Relaxed structures from a DFT study of Th at the coincidence interface of Ir(111) with two sheets of graphene

They can include metastable forms and reference structures, such as a clean host or a free molecule. Learned potentials proposed many of the starting structures, and made any amorphous part.

A slab (C64Ir78Th, net moment 2.9 μB), relaxed in r2SCAN+rVV10 with the first 45 atoms held:
143
Lattice="9.4881 2.3477 0 -6.7772 7.0431 0 0 0 30.78" pbc="T T F"
C 3.389 1.554 9.831
C 5.76 2.142 9.831
C 3.05 2.923 9.815
C 1.695 3.314 9.831
C 5.421 3.511 9.815
C 4.066 3.901 9.806
C 6.437 4.489 9.831
C 1.356 4.683 9.834
C 3.727 5.27 9.815
C 2.372 5.661 9.831
C 6.098 5.858 9.834
C 4.743 6.248 9.831
C -2.033 8.207 9.834
C 1.017 0.967 9.86
C 0.678 2.336 9.852
C -0.678 2.728 9.856
C 8.132 2.728 9.86
C -1.017 4.097 9.853
C 7.792 4.097 9.852
C -2.373 4.488 9.854
C 0 5.075 9.854
C -2.712 5.858 9.853
C -4.067 6.249 9.856
C -0.339 6.445 9.853
C -1.695 6.837 9.854
C 2.033 7.031 9.852
C 0.677 7.423 9.856
C -4.405 7.619 9.852
C 4.404 7.618 9.852
C 3.049 8.009 9.86
C 0.338 8.793 9.852
C 2.71 9.379 9.871
Ir -1.356 2.334 13.305
Ir 1.353 2.339 13.306
Ir 4.063 2.337 13.309
Ir 6.775 2.333 13.306
Ir -2.71 4.682 13.305
Ir 0 4.686 13.305
Ir 2.712 4.686 13.309
Ir 5.422 4.681 13.309
Ir -4.069 7.033 13.305
Ir -1.358 7.031 13.305
Ir 1.357 7.033 13.305
Ir 4.069 7.032 13.306
Ir 2.71 9.379 13.304
Th -4.071 6.258 4.289
C 2.366 0.594 6.532
C 4.751 1.181 6.498
C -0.346 1.368 6.5
C 7.112 1.759 6.494
C 2.026 1.967 6.497
C 0.673 2.349 6.498
C 9.471 2.349 6.505
C 4.405 2.543 6.491
C 3.045 2.936 6.491
C -2.035 3.123 6.497
C 6.774 3.127 6.489
C 5.42 3.518 6.486
C 0.337 3.715 6.492
C -1.016 4.104 6.5
C 7.789 4.104 6.493
C 2.706 4.302 6.486
C 1.352 4.692 6.488
C -3.728 4.878 6.531
C 5.08 4.884 6.49
C 3.721 5.276 6.491
C -1.345 5.471 6.503
C -2.704 5.863 6.536
C 6.1 5.852 6.497
C 1.014 6.06 6.493
C -0.338 6.452 6.501
C 3.375 6.639 6.498
C -5.436 6.652 6.537
C 2.026 7.037 6.499
C -3.045 7.243 6.533
C 4.394 7.62 6.534
C -0.678 7.825 6.499
C 1.687 8.41 6.502
Ir 0 1.554 15.477
Ir 2.71 1.554 15.477
Ir 5.422 1.554 15.477
Ir -1.355 3.902 15.476
Ir 1.355 3.902 15.477
Ir 4.066 3.902 15.478
Ir 6.778 3.902 15.477
Ir -2.712 6.25 15.476
Ir -5.422 6.25 15.477
Ir 0 6.251 15.476
Ir 2.711 6.251 15.477
Ir 5.422 6.25 15.477
Ir 1.356 8.598 15.477
Ir 1.355 0.773 17.679
Ir -2.712 3.121 17.678
Ir -0.001 3.121 17.679
Ir 2.71 3.121 17.679
Ir 5.421 3.121 17.679
Ir 8.132 3.121 17.679
Ir -4.067 5.469 17.679
Ir -1.356 5.468 17.678
Ir 1.355 5.468 17.678
Ir 4.066 5.469 17.679
Ir -2.712 7.816 17.678
Ir 0 7.816 17.679
Ir 2.71 7.816 17.679
Ir -1.355 2.336 19.905
Ir 1.356 2.336 19.905
Ir 4.067 2.336 19.904
Ir 6.778 2.336 19.905
Ir -2.71 4.684 19.904
Ir 0.001 4.684 19.904
Ir 2.712 4.684 19.905
Ir 5.423 4.684 19.904
Ir -4.066 7.032 19.905
Ir -1.355 7.032 19.904
Ir 1.356 7.032 19.905
Ir 4.067 7.032 19.905
Ir 2.712 9.38 19.905
Ir 0 1.555 22.108
Ir 2.711 1.555 22.108
Ir 5.422 1.555 22.108
Ir -1.356 3.903 22.108
Ir 1.355 3.903 22.108
Ir 4.066 3.902 22.108
Ir 6.777 3.903 22.108
Ir -5.422 6.25 22.108
Ir -2.711 6.25 22.108
Ir 0 6.25 22.108
Ir 2.711 6.25 22.108
Ir 5.422 6.25 22.108
Ir 1.355 8.598 22.108
Ir 1.356 0.774 24.276
Ir -2.71 3.121 24.276
Ir 0.001 3.121 24.276
Ir 2.712 3.121 24.276
Ir 5.423 3.121 24.276
Ir 8.133 3.121 24.276
Ir -4.066 5.469 24.276
Ir -1.355 5.469 24.276
Ir 1.356 5.469 24.276
Ir 4.067 5.469 24.276
Ir -2.71 7.817 24.276
Ir 0.001 7.817 24.276
Ir 2.712 7.816 24.276
